Relaxed surfaces of Ni6As5Pb3 (P-3m1)

Miller indices refer to the conventional cell with roughly a = 7.4 Å, c = 10.9 Å. A slab's termination, or an adsorbate's site, needn't be the most stable one. Unless it was free, the lattice is the bulk crystal's, which may come from another functional.

A (0001) slab with H added as an adsorbate (10 As, 1 H, 12 Ni and 6 Pb atoms), relaxed in RPBE with the first 16 atoms held:
29
Lattice="7.1455 0 0 -3.5728 6.1882 0 0 0 22.8948" pbc="T T F"
Pb 0 2.078 5.81
Pb -1.773 5.149 5.81
Pb 1.773 5.149 5.81
As 3.573 2.063 5.989
Ni 3.573 0.307 7.629
Ni 2.053 2.94 7.629
Ni 5.093 2.94 7.629
Ni 0 0 7.738
As 0 4.125 8.451
As 1.77 1.022 8.948
As 5.375 1.022 8.948
As 3.573 4.144 8.948
Ni 0 0 10.197
Ni 3.573 0 10.197
Ni -1.786 3.094 10.197
Ni 1.786 3.094 10.197
As -0.001 2.042 11.505
As -1.805 5.167 11.505
As 1.805 5.167 11.507
As 3.574 2.064 11.626
Ni 0 0 12.679
Ni -1.768 3.105 12.736
Ni 1.771 3.102 12.736
Ni -0.001 6.171 12.736
As 0.004 4.128 13.939
Pb 1.78 1.027 14.632
Pb 5.369 1.028 14.632
Pb 3.575 4.136 14.632
H 0.006 4.129 15.485

A (0001) slab with H added as an adsorbate (10 As, 1 H, 12 Ni and 6 Pb atoms), relaxed in RPBE with the first 16 atoms held:
29
Lattice="7.1455 0 0 -3.5728 6.1882 0 0 0 22.8948" pbc="T T F"
Pb 0 2.078 5.81
Pb -1.773 5.149 5.81
Pb 1.773 5.149 5.81
As 3.573 2.063 5.989
Ni 3.573 0.307 7.629
Ni 2.053 2.94 7.629
Ni 5.093 2.94 7.629
Ni 0 0 7.738
As 0 4.125 8.451
As 1.77 1.022 8.948
As 5.375 1.022 8.948
As 3.573 4.144 8.948
Ni 0 0 10.197
Ni 3.573 0 10.197
Ni -1.786 3.094 10.197
Ni 1.786 3.094 10.197
As -1.791 5.159 11.408
As 0 2.037 11.489
As 1.809 5.17 11.489
As 3.554 2.074 11.862
Ni -1.626 3.209 12.712
Ni -0.02 5.992 12.712
Ni -3.522 6.159 12.668
Ni 1.594 3.205 12.794
As -0.245 4.267 14.343
H 1.302 3.374 14.375
Pb 5.383 1.018 14.537
Pb 1.855 0.93 14.648
Pb 3.694 4.117 14.648

A (0001) slab (10 As, 12 Ni and 6 Pb atoms), relaxed in RPBE with the first 16 atoms held:
28
Lattice="7.1455 0 0 -3.5728 6.1882 0 0 0 22.8948" pbc="T T F"
Pb 0 2.078 5.81
Pb -1.773 5.149 5.81
Pb 1.773 5.149 5.81
As 3.573 2.063 5.989
Ni 3.573 0.307 7.629
Ni 2.053 2.94 7.629
Ni 5.093 2.94 7.629
Ni 0 0 7.738
As 0 4.125 8.451
As 1.77 1.022 8.948
As 5.375 1.022 8.948
As 3.573 4.144 8.948
Ni 0 0 10.197
Ni 3.573 0 10.197
Ni -1.786 3.094 10.197
Ni 1.786 3.094 10.197
As 1.798 5.163 11.429
As 0 2.045 11.452
As -1.802 5.166 11.452
As 3.573 2.063 11.952
Ni 3.558 6.18 12.658
Ni -1.537 3.238 12.763
Ni 1.535 3.25 12.762
Ni 0.009 5.893 12.762
As -0.002 4.124 14.395
Pb 1.797 1.038 14.581
Pb 5.345 1.04 14.595
Pb 3.573 4.109 14.595
